Relaxed structures from a DFT study of Mo on Al's site in Al7BN8 (Cm)

They can include metastable forms and reference structures, such as a clean host or a free molecule. Learned potentials proposed many of the starting structures, and made any amorphous part.

A periodic cell (Al41B6MoN48, charge -3, net moment 4 μB), relaxed in HSE06:
96
Lattice="9.7657 0 0.0055 4.8829 -9.1373 0.0027 -0.0177 0 -10.5579" pbc="T T T"
Al 4.959 -6.115 -10.515
Al 9.69 -6.139 -10.503
N 12.856 -6.077 -10.549
Al 4.866 -3.063 -10.545
N 7.999 -3.075 -10.523
Al 9.873 -3.076 -10.535
Al 5.023 -0.019 -10.534
N 10.487 -7.648 -9.654
N 5.224 -7.687 -9.627
Al 12.348 -7.612 -9.638
Al 7.392 -4.66 -9.603
Al 2.463 -4.612 -9.64
N 5.469 -4.563 -9.644
N 10.362 -4.603 -9.64
N 5.491 -1.576 -9.627
Al 7.363 -1.58 -9.647
Al 2.488 -1.482 -9.629
N 10.37 -1.527 -9.634
Mo 7.45 -7.382 -9.498
Al 9.748 -7.601 -7.91
Al 4.96 -4.585 -7.859
Al 9.745 -4.605 -7.882
Al 9.817 -1.554 -7.855
Al 4.924 -1.509 -7.855
Al 4.945 -7.621 -7.827
N 3.028 -4.728 -7.796
N 7.906 -1.575 -7.823
N 3.016 -1.467 -7.78
N 12.786 -7.468 -7.743
N 7.859 -4.255 -7.732
N 7.903 -7.938 -7.494
Al 7.412 -6.089 -7.132
N 10.397 -9.132 -6.993
Al 12.229 -9.114 -6.975
N 5.538 -6.093 -6.986
N 10.585 -6.106 -7.014
B 12.203 -6.122 -7.006
Al 2.471 -3.096 -6.985
N 10.398 -3.081 -7.001
N 5.66 -3.023 -7.014
B 7.338 -2.989 -7.006
N 0.784 -0.047 -6.978
B 2.434 -0.046 -6.915
N 7.831 -2.971 -5.484
N 12.749 -6.119 -5.387
Al 4.881 -6.107 -5.285
N 7.991 -6.069 -5.293
Al 9.868 -6.1 -5.278
N 3.116 -3.072 -5.253
Al 9.726 -3.085 -5.281
Al 4.99 -3.047 -5.265
N 2.941 -0.081 -5.296
Al 4.837 -0.014 -5.285
Al 0.088 -0.035 -5.248
N 7.977 -0.001 -5.237
Al 7.382 -4.519 -4.467
N 5.47 -7.616 -4.363
Al 7.353 -7.583 -4.409
N 10.331 -7.649 -4.351
Al 12.22 -7.648 -4.358
Al 2.518 -4.575 -4.369
N 5.488 -4.601 -4.369
N 10.435 -4.574 -4.397
Al 2.455 -1.615 -4.326
N 10.333 -1.589 -4.34
N 5.478 -1.51 -4.349
Al 7.362 -1.506 -4.345
N 8.089 -4.17 -2.855
Al 4.896 -7.691 -2.596
Al 9.805 -7.598 -2.561
Al 4.995 -4.59 -2.578
Al 9.841 -4.535 -2.622
Al 4.947 -1.552 -2.568
Al 9.789 -1.568 -2.565
N 12.767 -7.73 -2.522
N 7.86 -7.555 -2.535
N 3.067 -4.471 -2.521
N 3.034 -1.716 -2.513
N 7.88 -1.302 -2.493
N 5.689 -0.002 -1.753
N 5.669 -6.191 -1.747
N 10.39 -6.077 -1.724
Al 12.228 -6.088 -1.699
B 2.469 -3.051 -1.692
N 5.545 -3.065 -1.706
N 10.636 -3.053 -1.718
Al 7.396 -2.989 -1.708
Al 2.487 -0.079 -1.682
N 0.645 -0.047 -1.731
B 7.323 -0.011 -1.728
B 7.186 -6.489 -1.597
N 7.875 -5.922 -0.491
N 7.853 -0.045 -0.16
N 2.989 -3.07 -0.113
N 3.204 -0.102 -0.029
Al 9.743 -0.049 -0.004
